Monoclinic Hg2Al3GaTe8 from first principles

This crystal was built from MgGa2Te4 (I-4; itself a constructed crystal) by replacing 75% of the Ga by Al in an ordered pattern, then replacing Mg by Hg.

How was it computed?
The geometry is from r2SCAN (VASP, 450 eV cutoff) under symmetry constraints. Single-point runs followed with the hybrid HSE06 (VASP). Values from PBEsol (GPAW) follow a separate relaxation.

Computing times, on virtual CPUs of a shared Intel Xeon server
Method | k-points | One run
r2SCAN (VASP) | 4×4×3 | not given
r2SCAN (GPAW) | 4×4×3 | 14 min on 8 CPUs
PBEsol (GPAW) | 4×4×3 | 3.6 min on 2 CPUs
LAK (VASP) | 4×4×3 | not given
TASK (GPAW) | 4×4×3 | 10 min on 8 CPUs
PBEsol0 (VASP) | 2×2×2 | not given
HSE06 (VASP) | 2×2×2 | not given
One run is the wall time to compute the 14-atom cell from scratch, at fixed geometry with those k-points, plus any analysis of its bands, orbitals and charges, which differs between methods.

Spin-orbit coupling is left out of the properties listed below, though the crystal holds Hg and Te.

Where are the atoms?
data_Hg2Al3GaTe8
_symmetry_space_group_name_H-M 'C2'
_symmetry_Int_Tables_number 5
_cell_length_a 8.802
_cell_length_b 11.898
_cell_length_c 8.807
_cell_angle_alpha 90
_cell_angle_beta 90.01
_cell_angle_gamma 90
loop_
_atom_site_label
_atom_site_fract_x
_atom_site_fract_y
_atom_site_fract_z
Hg1 0.2507 0.2502 0.2489
Al1 0.2499 0.2498 0.75
Ga1 0 0.9999 0
Al2 0 0.4999 0.5
Te1 0.0152 0.3873 0.7579
Te2 0.0153 0.8873 0.2587
Te3 0.2411 0.6126 0.0152
Te4 0.2422 0.1128 0.5149

What is known of its stability?
At 0 K, the machine-learned potential PET-OMAD-S finds no imaginary vibration at the zone centre.

What does the calculation predict?
Property | r2SCAN | HSE06 | PBEsol
Band gap (eV) | 1.49 | 1.88 | 1.17
Formation energy (eV/atom) | −0.450 | n/a | −0.326
Volume per atom (Å³) | 32.94 | n/a | 31.58
Harmonic-mean electron mass (m_e) | 0.169 | n/a | n/a
Harmonic-mean hole mass (m_e) | 0.29 | n/a | 0.22

In r2SCAN the gap is direct; the valence edge is mainly Te p; the conduction edge is mainly Hg s, Te s and Te p. The hybrid PBEsol0 in the program VASP disagrees on the band gap, giving 2.46 eV.